Relaxed crystal structures

CoNiBe2 (P4/mmm), relaxed in PBE:
{"group": "P4/mmm", "cell": {"a": 2.602, "c": 5.184}, "sites": [["Co", "1a", 0, 0, 0], ["Ni", "1b", 0, 0, 0.5], ["Be", "2h", 0.5, 0.5, 0.2407]]}

CoNiBe6 (P4/mmm), relaxed in r2SCAN:
{"group": "P4/mmm", "cell": {"a": 3.108, "c": 6.901}, "sites": [["Co", "1a", 0, 0, 0], ["Ni", "1d", 0.5, 0.5, 0.5], ["Be", "1c", 0.5, 0.5, 0], ["Be", "1b", 0, 0, 0.5], ["Be", "4i", 0, 0.5, 0.2514]]}

NiBe5B (P4/mmm), relaxed in r2SCAN:
{"group": "P4/mmm", "cell": {"a": 3.231, "c": 5.445}, "sites": [["Be", "1a", 0, 0, 0], ["B", "1b", 0, 0, 0.5], ["Ni", "1c", 0.5, 0.5, 0], ["Be", "4i", 0, 0.5, 0.3043]]}

NiBe5B (P4/mmm), relaxed in r2SCAN:
{"group": "P4/mmm", "cell": {"a": 3.308, "c": 5.206}, "sites": [["Ni", "1a", 0, 0, 0], ["B", "1b", 0, 0, 0.5], ["Be", "1c", 0.5, 0.5, 0], ["Be", "4i", 0, 0.5, 0.2978]]}

FeNiBe6 (Pmmm), relaxed in r2SCAN:
{"group": "Pmmm", "cell": {"a": 2.872, "b": 3.314, "c": 7.005}, "sites": [["Fe", "1a", 0, 0, 0], ["Ni", "1h", 0.5, 0.5, 0.5], ["Be", "1c", 0, 0, 0.5], ["Be", "1f", 0.5, 0.5, 0], ["Be", "2r", 0, 0.5, 0.2484], ["Be", "2s", 0.5, 0, 0.2501]]}

NiBe3 (P4/mmm), relaxed in r2SCAN:
{"group": "P4/mmm", "cell": {"a": 3.218, "c": 9.691}, "sites": [["Ni", "1a", 0, 0, 0], ["Be", "1c", 0.5, 0.5, 0], ["Be", "4i", 0, 0.5, 0.168], ["Ni", "2h", 0.5, 0.5, 0.339], ["Be", "2g", 0, 0, 0.3302], ["Be", "2e", 0, 0.5, 0.5]]}

NiBe5C (P4/mmm), relaxed in PBE:
{"group": "P4/mmm", "cell": {"a": 3.097, "c": 5.654}, "sites": [["Be", "1a", 0, 0, 0], ["C", "1b", 0, 0, 0.5], ["Ni", "1c", 0.5, 0.5, 0], ["Be", "4i", 0, 0.5, 0.3065]]}

CoNiBe4 (P4/mmm), relaxed in r2SCAN:
{"group": "P4/mmm", "cell": {"a": 2.582, "c": 7.541}, "sites": [["Co", "1a", 0, 0, 0], ["Ni", "1d", 0.5, 0.5, 0.5], ["Be", "2h", 0.5, 0.5, 0.1606], ["Be", "2g", 0, 0, 0.3263]]}

FeNiBe4 (P4/mmm), relaxed in r2SCAN:
{"group": "P4/mmm", "cell": {"a": 2.569, "c": 7.922}, "sites": [["Fe", "1a", 0, 0, 0], ["Ni", "1d", 0.5, 0.5, 0.5], ["Be", "2h", 0.5, 0.5, 0.1873], ["Be", "2g", 0, 0, 0.3392]]}

FeNiBe4 (P4/mmm), no spin, relaxed in r2SCAN:
{"group": "P4/mmm", "cell": {"a": 2.581, "c": 7.586}, "sites": [["Fe", "1a", 0, 0, 0], ["Ni", "1d", 0.5, 0.5, 0.5], ["Be", "2h", 0.5, 0.5, 0.1647], ["Be", "2g", 0, 0, 0.3265]]}

CoNi2Be7 (P4/mmm), relaxed in r2SCAN:
{"group": "P4/mmm", "cell": {"a": 2.588, "c": 12.5}, "sites": [["Co", "1a", 0, 0, 0], ["Be", "2h", 0.5, 0.5, 0.0963], ["Be", "2g", 0, 0, 0.1964], ["Ni", "2h", 0.5, 0.5, 0.2988], ["Be", "2g", 0, 0, 0.4008], ["Be", "1d", 0.5, 0.5, 0.5]]}

Co2NiBe5 (P4/mmm), relaxed in r2SCAN:
{"group": "P4/mmm", "cell": {"a": 2.578, "c": 10.093}, "sites": [["Ni", "1a", 0, 0, 0], ["Be", "2h", 0.5, 0.5, 0.1314], ["Be", "2g", 0, 0, 0.2528], ["Co", "2h", 0.5, 0.5, 0.3704], ["Be", "1b", 0, 0, 0.5]]}

CoNi2Be5 (P4/mmm), relaxed in PBE:
{"group": "P4/mmm", "cell": {"a": 2.605, "c": 10.151}, "sites": [["Co", "1a", 0, 0, 0], ["Be", "2h", 0.5, 0.5, 0.1196], ["Be", "2g", 0, 0, 0.2413], ["Ni", "2h", 0.5, 0.5, 0.3696], ["Be", "1b", 0, 0, 0.5]]}
